Relaxed point defects in MoPt3Si4 (Pnma)

Each is one defect in a periodic cell, named by the atoms that it adds and removes. Nearby atoms may have rearranged, and its site needn't be the most stable one. Unless it was free, the lattice is the bulk crystal's, which may come from another functional.

Zr in place of one Mo atom (Mo15Pt48Si64Zr), relaxed in r2SCAN:
128
Lattice="5.5312 -6.9983 0 0 13.9967 0 0 0 24.4418" pbc="T T T"
Si 3.767 -2.626 0.465
Si 3.759 0.876 0.464
Si 3.767 4.378 0.465
Si 3.776 7.874 0.464
Pt 0.03 2.651 1.124
Pt 0.03 13.098 1.124
Pt 0.024 6.13 1.177
Pt 0.024 9.619 1.177
Pt 2.794 -0.874 1.796
Pt 2.793 2.626 1.796
Pt 2.786 6.128 1.794
Pt 2.786 9.62 1.794
Si 0.88 0.876 2.628
Si 0.886 4.382 2.682
Si 0.865 7.875 2.686
Si 0.886 11.367 2.682
Si 4.562 -4.342 3.512
Si 4.561 6.094 3.512
Si 4.525 -0.875 3.568
Si 4.525 2.627 3.568
Pt 2.789 -2.65 4.134
Pt 2.795 0.876 4.115
Pt 2.789 4.403 4.134
Pt 2.76 7.874 4.133
Mo 0.036 4.396 5.142
Mo 0.013 7.874 5.135
Mo 0.036 11.353 5.142
Zr 0.016 0.876 5.177
Si 1.881 -0.919 5.513
Si 1.881 2.671 5.513
Si 1.85 6.145 5.522
Si 1.85 9.604 5.522
Si 4.596 -0.869 6.701
Si 4.596 2.621 6.701
Si 4.593 -4.31 6.771
Si 4.593 6.062 6.771
Mo 2.782 -2.624 7.111
Mo 2.791 0.876 7.086
Mo 2.782 4.376 7.111
Mo 2.795 7.874 7.107
Pt 0.019 0.876 8.127
Pt 0.011 4.417 8.115
Pt 0.007 7.874 8.091
Pt 0.012 11.331 8.115
Si 1.748 -0.866 8.655
Si 1.748 2.618 8.655
Si 1.772 6.14 8.674
Si 1.772 9.608 8.674
Si 3.633 0.876 9.537
Si 3.634 -2.617 9.551
Si 3.634 4.369 9.551
Si 3.646 7.874 9.559
Pt 0.02 2.634 10.431
Pt 0.02 6.147 10.433
Pt 0.02 9.602 10.433
Pt 0.02 13.114 10.431
Pt 2.785 -0.872 11.048
Pt 2.785 2.624 11.048
Pt 2.787 6.12 11.057
Pt 2.787 9.628 11.057
Si 0.989 0.876 11.753
Si 0.989 4.384 11.755
Si 0.997 7.874 11.771
Si 0.989 11.365 11.755
Si 4.543 -4.369 12.706
Si 4.535 -0.869 12.705
Si 4.535 2.621 12.705
Si 4.543 6.12 12.706
Pt 2.743 -2.623 13.414
Pt 2.74 0.876 13.412
Pt 2.743 4.375 13.414
Pt 2.748 7.874 13.417
Pt 5.51 -6.123 14.04
Pt 5.509 -2.619 14.042
Pt 5.509 0.876 14.05
Pt 5.509 4.37 14.042
Si 1.882 -0.874 14.907
Si 1.882 2.626 14.907
Si 1.883 6.124 14.909
Si 1.883 9.624 14.909
Si 3.759 -2.623 15.786
Si 3.757 0.876 15.788
Si 3.759 4.374 15.786
Si 3.761 7.874 15.788
Pt 5.518 -4.372 16.365
Pt 5.517 -0.874 16.367
Pt 5.517 2.626 16.367
Pt 5.518 6.123 16.365
Mo 2.742 -0.874 17.36
Mo 2.742 2.626 17.36
Mo 2.744 6.124 17.36
Mo 2.744 9.624 17.36
Si 0.932 0.876 17.733
Si 0.933 4.375 17.735
Si 0.934 7.874 17.735
Si 0.933 11.373 17.735
Si 3.7 -2.624 18.925
Si 3.698 0.876 18.923
Si 3.7 4.375 18.925
Si 3.701 7.874 18.925
Mo 5.512 -4.372 19.298
Mo 5.511 -0.872 19.297
Mo 5.511 2.624 19.297
Mo 5.512 6.124 19.298
Pt 2.754 -0.875 20.293
Pt 2.754 2.627 20.293
Pt 2.755 6.125 20.293
Pt 2.755 9.623 20.293
Si 0.998 0.876 20.871
Si 0.997 4.378 20.873
Si 0.998 7.874 20.871
Si 0.997 11.37 20.873
Si 4.653 -0.867 21.745
Si 4.653 2.619 21.745
Si 4.654 -4.369 21.751
Si 4.654 6.121 21.751
Pt 2.751 -2.632 22.622
Pt 2.752 0.875 22.615
Pt 2.751 4.383 22.622
Pt 2.746 7.874 22.618
Pt 5.514 -6.122 23.237
Pt 5.515 -2.603 23.23
Pt 5.513 0.876 23.247
Pt 5.515 4.355 23.23
Si 1.789 -0.877 23.95
Si 1.79 2.628 23.95
Si 1.777 6.131 23.962
Si 1.777 9.617 23.962

Zr in place of one Pt atom (Mo16Pt47Si64Zr), relaxed in r2SCAN:
128
Lattice="5.5312 -6.9983 0 0 13.9967 0 0 0 24.4418" pbc="T T T"
Si 3.766 -2.617 0.494
Si 3.697 0.876 0.545
Si 3.766 4.368 0.494
Si 3.751 7.874 0.459
Pt 5.531 -4.4 1.23
Pt 0.022 6.134 1.199
Pt 0.022 9.614 1.199
Pt 0 13.15 1.23
Pt 2.78 6.137 1.81
Pt 2.78 9.612 1.811
Pt 2.775 -0.932 1.927
Pt 2.775 2.684 1.927
Si 0.887 0.876 2.734
Si 0.891 4.381 2.701
Si 0.878 7.874 2.696
Si 0.891 11.367 2.701
Si 4.527 -4.386 3.588
Si 4.542 -0.877 3.59
Si 4.542 2.629 3.59
Si 4.527 6.137 3.588
Pt 2.781 -2.653 4.189
Pt 2.78 0.876 4.183
Pt 2.781 4.405 4.189
Pt 2.773 7.874 4.16
Mo 0.021 0.876 5.167
Mo 0.021 4.373 5.151
Mo 0.021 7.874 5.154
Mo 0.021 11.375 5.151
Si 1.837 -0.878 5.537
Si 1.837 2.63 5.537
Si 1.825 6.134 5.547
Si 1.824 9.614 5.547
Si 4.602 -4.374 6.722
Si 4.597 -0.875 6.718
Si 4.597 2.627 6.718
Si 4.602 6.126 6.722
Mo 2.789 -2.628 7.1
Mo 2.788 0.876 7.101
Mo 2.789 4.38 7.1
Mo 2.79 7.874 7.1
Pt 0.017 0.876 8.093
Pt 0.015 4.376 8.086
Pt 0.013 7.874 8.086
Pt 0.015 11.372 8.086
Si 1.774 -0.876 8.669
Si 1.774 2.628 8.669
Si 1.771 6.126 8.669
Si 1.771 9.622 8.669
Si 3.65 -2.626 9.547
Si 3.649 0.876 9.547
Si 3.65 4.378 9.547
Si 3.651 7.874 9.547
Pt 0.021 2.63 10.407
Pt 0.02 6.125 10.407
Pt 0.02 9.624 10.407
Pt 0.021 13.119 10.407
Pt 2.786 -0.877 11.04
Pt 2.786 2.628 11.04
Pt 2.786 6.129 11.04
Pt 2.786 9.619 11.04
Si 0.987 0.876 11.739
Si 0.99 4.378 11.743
Si 0.988 7.874 11.743
Si 0.99 11.371 11.743
Si 4.543 -4.372 12.689
Si 4.54 -0.874 12.69
Si 4.54 2.626 12.69
Si 4.543 6.124 12.689
Pt 2.745 -2.63 13.393
Pt 2.744 0.876 13.386
Pt 2.745 4.382 13.393
Pt 2.743 7.874 13.398
Pt 5.51 -6.122 14.019
Pt 5.51 -2.622 14.024
Pt 5.508 0.876 14.022
Pt 5.51 4.374 14.024
Si 1.879 -0.876 14.879
Si 1.879 2.628 14.879
Si 1.882 6.127 14.892
Si 1.882 9.622 14.892
Si 3.761 -2.622 15.765
Si 3.753 0.876 15.756
Si 3.76 4.374 15.765
Si 3.761 7.874 15.769
Pt 5.513 -4.371 16.339
Pt 5.517 -0.868 16.344
Pt 5.517 2.62 16.344
Pt 5.513 6.123 16.339
Mo 2.735 -0.873 17.323
Mo 2.735 2.625 17.323
Mo 2.742 6.126 17.341
Mo 2.742 9.623 17.341
Si 0.922 0.876 17.711
Si 0.935 4.38 17.707
Si 0.927 7.874 17.723
Si 0.935 11.368 17.707
Si 3.69 -2.62 18.888
Si 3.716 0.876 18.887
Si 3.69 4.372 18.888
Si 3.666 7.874 18.932
Mo 5.482 -4.356 19.256
Mo 5.52 -0.893 19.289
Mo 5.52 2.645 19.289
Mo 5.482 6.108 19.257
Pt 2.743 -0.862 20.233
Pt 2.743 2.613 20.232
Pt 2.75 6.101 20.3
Pt 2.75 9.647 20.3
Si 0.869 0.876 20.791
Si 1.017 4.333 20.874
Si 1.026 7.874 20.862
Si 1.017 11.415 20.874
Si 4.636 -4.357 21.75
Si 4.746 -1.006 21.719
Si 4.747 2.758 21.719
Si 4.636 6.108 21.75
Zr 2.906 0.876 22.465
Pt 2.777 -2.465 22.635
Pt 2.777 4.216 22.634
Pt 2.768 7.874 22.652
Pt 0.01 0.876 23.191
Pt 0.004 7.874 23.19
Pt 0.009 4.312 23.299
Pt 0.009 11.436 23.298
Si 1.774 6.064 23.943
Si 1.774 9.684 23.943
Si 1.787 -0.817 24.098
Si 1.787 2.569 24.098

Zr in place of one Si atom (Mo16Pt48Si63Zr), relaxed in r2SCAN:
128
Lattice="5.5312 -6.9983 0 0 13.9967 0 0 0 24.4418" pbc="T T T"
Si 3.754 -2.624 0.472
Si 3.751 0.876 0.474
Si 3.754 4.376 0.472
Si 3.752 7.874 0.474
Pt 0.017 2.619 1.179
Pt 0.017 6.125 1.171
Pt 0.017 9.624 1.171
Pt 0.017 13.13 1.179
Pt 2.781 -0.878 1.808
Pt 2.781 2.63 1.808
Pt 2.782 6.122 1.809
Pt 2.782 9.627 1.809
Si 0.872 0.876 2.684
Si 0.876 4.374 2.669
Si 0.883 7.874 2.666
Si 0.876 11.375 2.669
Si 4.53 -0.874 3.541
Si 4.53 2.626 3.541
Si 4.527 -4.373 3.558
Si 4.527 6.125 3.558
Pt 2.768 -2.622 4.132
Pt 2.766 0.876 4.134
Pt 2.768 4.374 4.132
Pt 2.777 7.874 4.135
Mo 0.017 0.876 5.147
Mo 0.009 4.382 5.114
Mo 0.016 7.874 5.104
Mo 0.009 11.366 5.114
Si 1.819 -0.873 5.5
Si 1.819 2.625 5.501
Si 1.824 6.129 5.501
Si 1.824 9.62 5.501
Si 4.551 -0.842 6.647
Si 4.551 2.593 6.647
Si 4.615 -4.373 6.718
Si 4.615 6.125 6.718
Mo 2.775 -2.632 7.064
Mo 2.739 0.876 7.083
Mo 2.775 4.384 7.064
Mo 2.793 7.874 7.075
Pt 0.009 4.454 7.985
Pt 0.009 11.295 7.985
Pt 5.514 0.876 8.056
Pt 0.001 0.876 8.174
Si 1.767 6.146 8.645
Si 1.768 9.603 8.644
Si 1.745 -0.901 8.671
Si 1.745 2.653 8.672
Si 3.606 -2.622 9.47
Si 3.606 4.373 9.471
Si 3.592 7.874 9.519
Si 3.632 0.876 9.567
Pt 5.501 -3.972 10.346
Pt 5.501 5.725 10.346
Pt 0.053 6.127 10.414
Pt 0.054 9.622 10.413
Pt 2.831 -0.947 11.048
Pt 2.832 2.697 11.047
Pt 2.804 6.157 11.061
Pt 2.804 9.591 11.061
Zr 0.826 0.877 11.431
Si 1.053 4.454 11.831
Si 1.027 7.874 11.75
Si 1.053 11.295 11.831
Si 4.572 -4.284 12.736
Si 4.56 -0.834 12.705
Si 4.56 2.586 12.705
Si 4.572 6.036 12.736
Pt 2.794 -2.639 13.446
Pt 2.763 0.875 13.39
Pt 2.794 4.39 13.446
Pt 2.773 7.874 13.454
Pt 0.006 0.876 14.005
Pt 0.021 4.457 14.089
Pt 0.02 7.874 14.063
Pt 0.021 11.292 14.089
Si 1.897 -0.857 14.906
Si 1.897 2.608 14.906
Si 1.91 6.135 14.947
Si 1.91 9.613 14.947
Si 3.782 -2.612 15.817
Si 3.779 0.876 15.794
Si 3.782 4.364 15.817
Si 3.796 7.874 15.799
Pt 0.003 2.635 16.364
Pt 0.002 6.142 16.406
Pt 0.002 9.606 16.406
Pt 0.003 13.113 16.364
Mo 2.753 -0.867 17.372
Mo 2.752 2.618 17.372
Mo 2.765 6.124 17.381
Mo 2.765 9.624 17.381
Si 0.93 0.876 17.733
Si 0.947 4.377 17.753
Si 0.961 7.874 17.779
Si 0.947 11.371 17.753
Si 3.703 -2.62 18.941
Si 3.703 0.876 18.939
Si 3.703 4.372 18.941
Si 3.704 7.874 18.95
Mo 5.512 -4.373 19.309
Mo 5.513 -0.873 19.322
Mo 5.513 2.625 19.322
Mo 5.512 6.124 19.309
Pt 2.754 -0.874 20.307
Pt 2.754 2.625 20.307
Pt 2.756 6.121 20.312
Pt 2.756 9.627 20.313
Si 0.997 0.876 20.883
Si 0.995 4.373 20.888
Si 0.996 7.874 20.893
Si 0.995 11.376 20.888
Si 4.652 -4.373 21.764
Si 4.648 -0.875 21.768
Si 4.648 2.626 21.768
Si 4.652 6.125 21.764
Pt 2.743 -2.621 22.632
Pt 2.743 0.876 22.631
Pt 2.743 4.372 22.632
Pt 2.743 7.874 22.633
Pt 5.507 -6.123 23.258
Pt 5.508 -2.627 23.262
Pt 5.508 0.876 23.262
Pt 5.508 4.379 23.262
Si 1.772 -0.872 23.967
Si 1.772 2.624 23.967
Si 1.774 6.123 23.966
Si 1.774 9.625 23.965

Y in place of one Mo atom (Mo15Pt48Si64Y), relaxed in r2SCAN:
128
Lattice="5.5312 -6.9983 0 0 13.9967 0 0 0 24.4418" pbc="T T T"
Si 3.755 -2.624 0.448
Si 3.755 4.373 0.448
Si 3.764 7.873 0.442
Si 3.744 0.875 0.455
Pt 0.018 2.666 1.077
Pt 0.018 13.08 1.077
Pt 0.006 6.134 1.164
Pt 0.006 9.612 1.164
Pt 2.781 -0.875 1.791
Pt 2.781 2.624 1.791
Pt 2.763 6.125 1.768
Pt 2.763 9.622 1.768
Si 0.868 0.875 2.572
Si 0.882 4.391 2.669
Si 0.835 7.873 2.676
Si 0.882 11.356 2.669
Si 4.568 -4.309 3.433
Si 4.568 6.058 3.433
Si 4.512 -0.884 3.561
Si 4.512 2.633 3.561
Pt 2.788 -2.678 4.122
Pt 2.755 0.875 4.106
Pt 2.788 4.427 4.122
Pt 2.738 7.873 4.105
Mo 5.521 0.875 5.13
Mo 0.039 4.387 5.148
Mo 0.039 11.359 5.148
Y 5.494 -6.124 5.174
Si 1.94 -0.959 5.513
Si 1.94 2.709 5.513
Si 1.858 6.162 5.525
Si 1.858 9.584 5.525
Si 4.608 -0.871 6.704
Si 4.608 2.62 6.704
Si 4.621 -4.271 6.864
Si 4.621 6.02 6.864
Mo 2.79 -2.632 7.133
Mo 2.806 0.875 7.088
Mo 2.79 4.382 7.133
Mo 2.808 7.873 7.119
Pt 0.012 7.873 8.098
Pt 0.03 0.875 8.163
Pt 0.026 4.455 8.152
Pt 0.026 11.291 8.152
Si 1.75 -0.867 8.663
Si 1.75 2.617 8.663
Si 1.787 6.156 8.7
Si 1.787 9.59 8.7
Si 3.636 0.875 9.544
Si 3.637 -2.61 9.572
Si 3.637 4.359 9.572
Si 3.654 7.873 9.581
Pt 0.026 2.641 10.448
Pt 0.026 13.105 10.448
Pt 0.024 6.16 10.454
Pt 0.024 9.586 10.454
Pt 2.787 -0.868 11.058
Pt 2.787 2.618 11.058
Pt 2.793 6.116 11.072
Pt 2.793 9.631 11.072
Si 0.986 0.875 11.762
Si 0.992 4.389 11.766
Si 1.003 7.873 11.793
Si 0.992 11.357 11.766
Si 4.55 -4.366 12.718
Si 4.537 -0.866 12.717
Si 4.537 2.616 12.717
Si 4.55 6.116 12.718
Pt 2.747 -2.622 13.421
Pt 2.742 0.875 13.418
Pt 2.747 4.372 13.421
Pt 2.755 7.873 13.426
Pt 5.514 -6.124 14.049
Pt 5.514 -2.616 14.05
Pt 5.514 4.365 14.05
Pt 5.512 0.875 14.063
Si 1.882 -0.875 14.911
Si 1.882 2.624 14.911
Si 1.884 6.123 14.914
Si 1.884 9.623 14.914
Si 3.758 -2.623 15.789
Si 3.755 0.875 15.792
Si 3.758 4.372 15.789
Si 3.761 7.873 15.793
Pt 5.515 -4.372 16.365
Pt 5.514 -0.875 16.369
Pt 5.514 2.625 16.369
Pt 5.515 6.122 16.365
Mo 2.739 -0.875 17.359
Mo 2.739 2.625 17.359
Mo 2.742 6.122 17.36
Mo 2.742 9.624 17.36
Si 0.929 0.875 17.731
Si 0.93 4.375 17.734
Si 0.933 7.873 17.733
Si 0.93 11.372 17.734
Si 3.695 -2.625 18.922
Si 3.691 0.875 18.92
Si 3.695 4.374 18.922
Si 3.695 7.873 18.923
Mo 5.504 -4.374 19.291
Mo 5.503 -0.872 19.289
Mo 5.503 2.622 19.289
Mo 5.504 6.123 19.291
Pt 2.744 -0.877 20.287
Pt 2.744 2.627 20.287
Pt 2.747 6.123 20.287
Pt 2.747 9.623 20.287
Si 0.989 0.875 20.861
Si 0.987 4.378 20.863
Si 0.988 7.873 20.86
Si 0.987 11.369 20.863
Si 4.647 -4.369 21.741
Si 4.645 -0.864 21.73
Si 4.645 2.614 21.73
Si 4.647 6.119 21.741
Pt 2.741 -2.635 22.612
Pt 2.745 0.875 22.605
Pt 2.741 4.385 22.612
Pt 2.734 7.873 22.602
Pt 5.505 -6.124 23.22
Pt 5.503 -2.592 23.208
Pt 5.5 0.875 23.235
Pt 5.503 4.342 23.208
Si 1.787 -0.88 23.933
Si 1.787 2.629 23.933
Si 1.76 6.133 23.944
Si 1.76 9.613 23.944

Y in place of one Pt atom (Mo16Pt47Si64Y), relaxed in r2SCAN:
128
Lattice="5.5312 -6.9983 0 0 13.9967 0 0 0 24.4418" pbc="T T T"
Si 3.761 -2.617 0.504
Si 3.762 4.369 0.503
Si 3.749 7.874 0.46
Si 3.713 0.875 0.577
Pt 5.52 -4.393 1.246
Pt 0.024 6.129 1.207
Pt 5.52 6.146 1.246
Pt 0.024 9.621 1.207
Pt 2.775 6.143 1.82
Pt 2.775 9.604 1.82
Pt 2.775 -0.94 1.955
Pt 2.776 2.689 1.954
Si 0.887 0.876 2.742
Si 0.893 4.381 2.713
Si 0.878 7.874 2.702
Si 0.893 11.368 2.713
Si 4.523 -4.388 3.599
Si 4.546 -0.88 3.598
Si 4.546 2.631 3.598
Si 4.523 6.139 3.599
Pt 2.78 -2.661 4.203
Pt 2.781 0.876 4.192
Pt 2.78 4.412 4.203
Pt 2.771 7.874 4.172
Mo 0.022 0.876 5.174
Mo 0.02 4.371 5.159
Mo 0.02 7.874 5.161
Mo 0.02 11.377 5.159
Si 1.838 -0.879 5.542
Si 1.838 2.631 5.542
Si 1.821 6.135 5.558
Si 1.821 9.613 5.559
Si 4.602 -4.375 6.729
Si 4.596 -0.875 6.724
Si 4.596 2.626 6.723
Si 4.602 6.126 6.729
Mo 2.791 -2.629 7.106
Mo 2.788 0.876 7.105
Mo 2.791 4.38 7.106
Mo 2.791 7.874 7.106
Pt 0.018 0.876 8.097
Pt 0.016 4.376 8.09
Pt 0.014 7.874 8.089
Pt 0.016 11.372 8.089
Si 1.775 -0.877 8.672
Si 1.775 2.628 8.672
Si 1.773 6.126 8.673
Si 1.773 9.622 8.673
Si 3.651 -2.626 9.55
Si 3.648 0.876 9.548
Si 3.651 4.378 9.55
Si 3.651 7.874 9.549
Pt 0.02 2.631 10.407
Pt 0.019 6.125 10.406
Pt 0.019 9.624 10.406
Pt 0.02 13.117 10.406
Pt 2.785 -0.876 11.039
Pt 2.785 2.628 11.039
Pt 2.785 6.129 11.04
Pt 2.785 9.619 11.04
Si 0.986 0.876 11.735
Si 0.99 4.378 11.74
Si 0.988 7.874 11.74
Si 0.99 11.37 11.74
Si 4.544 -4.372 12.686
Si 4.54 -0.873 12.687
Si 4.54 2.625 12.687
Si 4.543 6.123 12.686
Pt 2.745 -2.631 13.388
Pt 2.744 0.876 13.381
Pt 2.745 4.382 13.387
Pt 2.744 7.874 13.393
Pt 5.51 -6.123 14.015
Pt 5.511 -2.62 14.019
Pt 5.509 0.876 14.017
Pt 5.511 4.372 14.019
Si 1.88 -0.876 14.872
Si 1.88 2.628 14.871
Si 1.881 6.128 14.885
Si 1.881 9.62 14.885
Si 3.752 0.876 15.748
Si 3.759 -2.622 15.756
Si 3.758 4.373 15.756
Si 3.76 7.874 15.76
Pt 5.512 -4.369 16.328
Pt 5.515 -0.866 16.337
Pt 5.515 2.618 16.338
Pt 5.512 6.12 16.328
Mo 2.734 -0.872 17.31
Mo 2.734 2.624 17.31
Mo 2.741 6.129 17.33
Mo 2.741 9.62 17.33
Si 0.923 0.876 17.694
Si 0.937 4.383 17.696
Si 0.923 7.875 17.72
Si 0.938 11.365 17.696
Si 3.697 -2.627 18.868
Si 3.71 0.876 18.89
Si 3.698 4.379 18.867
Si 3.659 7.874 18.919
Mo 5.477 -4.354 19.238
Mo 5.477 6.106 19.238
Mo 5.521 -0.894 19.281
Mo 5.521 2.646 19.282
Pt 2.741 -0.885 20.205
Pt 2.741 2.637 20.204
Pt 2.747 6.105 20.287
Pt 2.747 9.644 20.287
Si 0.806 0.876 20.756
Si 1.027 4.325 20.869
Si 1.015 7.874 20.871
Si 1.028 11.424 20.869
Si 4.627 -4.358 21.75
Si 4.783 -1.04 21.705
Si 4.783 2.793 21.705
Si 4.627 6.111 21.749
Y 2.912 0.877 22.413
Pt 2.786 -2.482 22.638
Pt 2.787 4.234 22.636
Pt 2.773 7.874 22.648
Pt 0 0.876 23.188
Pt 0.031 7.874 23.205
Pt 0.012 4.3 23.309
Pt 0.013 11.45 23.309
Si 1.774 6.068 23.949
Si 1.774 9.68 23.949
Si 1.781 -0.835 24.132
Si 1.779 2.59 24.13

Y in place of one Si atom (Mo16Pt48Si63Y), relaxed in r2SCAN:
128
Lattice="5.5312 -6.9983 0 0 13.9967 0 0 0 24.4418" pbc="T T T"
Si 3.748 -2.623 0.471
Si 3.746 0.876 0.472
Si 3.748 4.375 0.471
Si 3.747 7.874 0.473
Pt 0.011 2.618 1.176
Pt 0.011 6.124 1.167
Pt 0.011 9.624 1.167
Pt 0.011 13.131 1.176
Pt 2.774 -0.876 1.806
Pt 2.774 2.628 1.806
Pt 2.776 6.122 1.806
Pt 2.776 9.627 1.806
Si 0.866 0.876 2.68
Si 0.868 4.374 2.663
Si 0.878 7.874 2.66
Si 0.868 11.375 2.663
Si 4.523 -0.871 3.534
Si 4.523 2.623 3.534
Si 4.52 -4.373 3.553
Si 4.521 6.124 3.553
Pt 2.76 -2.62 4.126
Pt 2.758 0.876 4.134
Pt 2.76 4.372 4.126
Pt 2.771 7.874 4.128
Mo 0.011 0.876 5.139
Mo -0.001 4.385 5.102
Mo 5.531 4.365 5.102
Mo 0.01 7.874 5.094
Si 1.809 -0.871 5.499
Si 1.809 2.623 5.499
Si 1.816 6.13 5.493
Si 1.816 9.618 5.493
Si 4.533 -0.835 6.633
Si 4.533 2.587 6.633
Si 4.61 -4.371 6.708
Si 4.61 6.123 6.708
Mo 2.767 -2.635 7.05
Mo 2.721 0.876 7.091
Mo 2.767 4.386 7.05
Mo 2.786 7.874 7.065
Pt 5.505 0.876 8.042
Pt 0.006 4.466 7.961
Pt 0.006 11.282 7.961
Pt 5.523 -6.122 8.155
Si 1.762 6.153 8.636
Si 1.763 9.595 8.636
Si 1.726 -0.921 8.681
Si 1.726 2.673 8.681
Si 3.59 -2.634 9.433
Si 3.59 4.386 9.433
Si 3.59 7.874 9.513
Si 3.657 0.876 9.596
Pt 5.463 -3.893 10.335
Pt 5.463 5.645 10.335
Pt 0.075 6.151 10.42
Pt 0.075 9.597 10.42
Pt 2.873 -1.021 11.044
Pt 2.874 2.772 11.044
Pt 2.812 6.159 11.061
Pt 2.812 9.59 11.061
Y 0.878 0.876 11.332
Si 1.065 4.453 11.839
Si 1.051 7.874 11.767
Si 1.065 11.296 11.839
Si 4.58 -4.291 12.743
Si 4.572 -0.829 12.719
Si 4.572 2.581 12.719
Si 4.58 6.042 12.743
Pt 2.806 0.876 13.447
Pt 2.806 -2.643 13.459
Pt 2.806 4.395 13.459
Pt 2.796 7.874 13.463
Pt 0.011 0.876 14.036
Pt 0.032 4.453 14.099
Pt 0.056 7.874 14.079
Pt 0.032 11.296 14.099
Si 1.89 -0.854 14.909
Si 1.89 2.606 14.909
Si 1.92 6.135 14.955
Si 1.92 9.613 14.955
Si 3.785 -2.609 15.82
Si 3.791 0.876 15.807
Si 3.785 4.361 15.82
Si 3.811 7.874 15.808
Pt 0.006 2.643 16.381
Pt 0.009 6.142 16.417
Pt 0.009 9.606 16.417
Pt 0.006 13.105 16.381
Mo 2.759 -0.869 17.379
Mo 2.759 2.621 17.379
Mo 2.773 6.124 17.388
Mo 2.773 9.624 17.388
Si 0.933 0.876 17.736
Si 0.955 4.38 17.766
Si 0.967 7.874 17.786
Si 0.955 11.368 17.766
Si 3.704 -2.62 18.947
Si 3.702 0.876 18.942
Si 3.704 4.372 18.947
Si 3.706 7.874 18.955
Mo 5.511 -4.372 19.314
Mo 5.511 -0.872 19.327
Mo 5.511 2.624 19.327
Mo 5.511 6.123 19.314
Pt 2.752 -0.872 20.311
Pt 2.752 2.624 20.311
Pt 2.755 6.122 20.316
Pt 2.755 9.626 20.316
Si 0.993 0.876 20.885
Si 0.992 4.373 20.89
Si 0.993 7.874 20.896
Si 0.992 11.375 20.89
Si 4.65 -4.373 21.767
Si 4.645 -0.875 21.771
Si 4.645 2.627 21.771
Si 4.649 6.125 21.767
Pt 2.74 -2.62 22.632
Pt 2.739 0.876 22.632
Pt 2.74 4.372 22.632
Pt 2.74 7.874 22.634
Pt 5.504 -6.123 23.259
Pt 5.504 -2.627 23.263
Pt 5.504 0.876 23.262
Pt 5.504 4.379 23.263
Si 1.768 -0.872 23.966
Si 1.767 2.624 23.966
Si 1.77 6.123 23.964
Si 1.77 9.626 23.964

As in place of one Mo atom (AsMo15Pt48Si64), relaxed in r2SCAN:
128
Lattice="5.5312 -6.9983 0 0 13.9967 0 0 0 24.4418" pbc="T T T"
Si 3.727 -2.618 0.444
Si 3.727 4.367 0.444
Si 3.736 0.875 0.469
Si 3.732 7.873 0.476
Pt 5.526 -4.333 1.13
Pt 5.526 6.082 1.13
Pt 5.515 -0.878 1.172
Pt 5.515 2.628 1.172
Pt 2.761 -0.876 1.823
Pt 2.761 2.625 1.823
Pt 2.737 6.105 1.788
Pt 2.737 9.642 1.788
Si 1.001 0.875 2.47
Si 0.87 4.407 2.7
Si 0.779 7.873 2.67
Si 0.87 11.34 2.7
Si 4.487 -4.121 3.454
Si 4.487 5.87 3.454
Si 4.484 -0.85 3.596
Si 4.484 2.6 3.596
Pt 2.643 7.873 4.092
Pt 2.738 -2.59 4.187
Pt 2.705 0.875 4.171
Pt 2.738 4.34 4.187
As 5.15 -6.124 4.484
Mo 5.511 0.875 5.152
Mo 0.019 4.434 5.19
Mo 0.019 11.312 5.19
Si 1.729 -0.845 5.633
Si 1.729 2.595 5.633
Si 1.847 6.155 5.552
Si 1.847 9.591 5.552
Si 4.754 -4.401 6.713
Si 4.604 -0.861 6.735
Si 4.604 2.611 6.735
Si 4.754 6.15 6.713
Mo 2.829 -2.642 7.115
Mo 2.834 0.875 7.125
Mo 2.829 4.392 7.115
Mo 2.843 7.873 7.094
Pt 0.067 0.875 8.132
Pt 0.048 4.409 8.114
Pt 0.047 7.873 8.112
Pt 0.048 11.337 8.114
Si 1.8 -0.883 8.666
Si 1.8 2.632 8.666
Si 1.821 6.141 8.677
Si 1.821 9.605 8.677
Si 3.694 7.873 9.549
Si 3.678 -2.632 9.557
Si 3.677 0.875 9.566
Si 3.678 4.382 9.557
Pt 0.06 2.649 10.432
Pt 0.064 6.139 10.439
Pt 0.064 9.608 10.439
Pt 0.06 13.098 10.432
Pt 2.823 -0.883 11.056
Pt 2.823 2.632 11.056
Pt 2.827 6.131 11.061
Pt 2.827 9.616 11.061
Si 1.019 0.875 11.747
Si 1.027 4.386 11.767
Si 1.029 7.873 11.774
Si 1.027 11.36 11.767
Si 4.58 -4.367 12.708
Si 4.569 -0.872 12.71
Si 4.569 2.622 12.71
Si 4.58 6.117 12.708
Pt 2.776 -2.628 13.421
Pt 2.767 0.875 13.412
Pt 2.776 4.378 13.421
Pt 2.778 7.873 13.425
Pt 0.007 0.875 14.041
Pt 0.008 4.381 14.052
Pt 0.004 7.873 14.054
Pt 0.008 11.366 14.052
Si 1.899 -0.874 14.908
Si 1.899 2.624 14.908
Si 1.901 6.125 14.914
Si 1.901 9.621 14.914
Si 3.776 -2.624 15.79
Si 3.774 0.875 15.788
Si 3.776 4.373 15.79
Si 3.78 7.873 15.79
Pt 5.529 -4.372 16.367
Pt 5.528 -0.875 16.371
Pt 5.528 2.624 16.371
Pt 5.529 6.122 16.367
Mo 2.752 -0.874 17.359
Mo 2.752 2.624 17.359
Mo 2.754 6.123 17.362
Mo 2.754 9.623 17.362
Si 0.937 0.875 17.737
Si 0.939 4.374 17.741
Si 0.941 7.873 17.74
Si 0.939 11.372 17.741
Si 3.692 -2.623 18.929
Si 3.695 0.875 18.923
Si 3.692 4.373 18.929
Si 3.691 7.873 18.931
Mo 5.5 -4.374 19.299
Mo 5.501 -0.874 19.299
Mo 5.501 2.624 19.299
Mo 5.5 6.124 19.299
Pt 2.742 -0.871 20.294
Pt 2.742 2.621 20.294
Pt 2.743 6.123 20.296
Pt 2.743 9.623 20.296
Si 0.981 0.875 20.872
Si 0.979 4.374 20.87
Si 0.985 7.873 20.87
Si 0.979 11.372 20.87
Si 4.636 -0.869 21.743
Si 4.636 2.618 21.743
Si 4.637 -4.376 21.751
Si 4.637 6.125 21.751
Pt 2.725 -2.624 22.615
Pt 2.719 0.875 22.626
Pt 2.725 4.374 22.615
Pt 2.719 7.873 22.623
Pt 5.488 -2.61 23.232
Pt 5.481 0.875 23.247
Pt 5.488 4.359 23.232
Pt 5.481 -6.124 23.254
Si 1.759 -0.882 23.949
Si 1.759 2.631 23.949
Si 1.738 6.125 23.948
Si 1.738 9.621 23.948
